Relaxed structures: Cu10Sn3 with In on 1 of 6 Sn sites

The cell and atoms relaxed within their starting symmetry. The learned potential PET-MAD chose the sites of any additives.

The crystal (Cu20InSn5), relaxed in r2SCAN:
26
Lattice="7.2601 0.0087 0.0001 -3.6225 6.2751 0 0.0001 0.0001 7.8884" pbc="T T T"
Cu 4.76 0.173 0.511
Cu 1.398 2.074 0.512
Cu 4.731 4.043 0.514
Cu 0.001 4.176 0.458
In -0.975 1.977 1.825
Cu 3.637 2.097 1.825
Sn 2.396 4.44 1.825
Sn -1.406 6.134 1.825
Cu 4.76 0.172 3.139
Cu 1.399 2.074 3.138
Cu 4.731 4.043 3.137
Cu 0.001 4.176 3.193
Cu -0.005 0.009 3.773
Cu 3.64 2.097 4.383
Cu -1.089 2.237 4.457
Cu 2.243 4.219 4.457
Cu -1.137 6.104 4.457
Sn 5.038 0.155 5.769
Sn 1.246 1.859 5.769
Cu 0.008 4.192 5.77
Sn 4.624 4.288 5.769
Cu -1.089 2.237 7.082
Cu 2.243 4.219 7.082
Cu -1.137 6.104 7.082
Cu 3.64 2.097 7.155
Cu -0.005 0.009 7.766
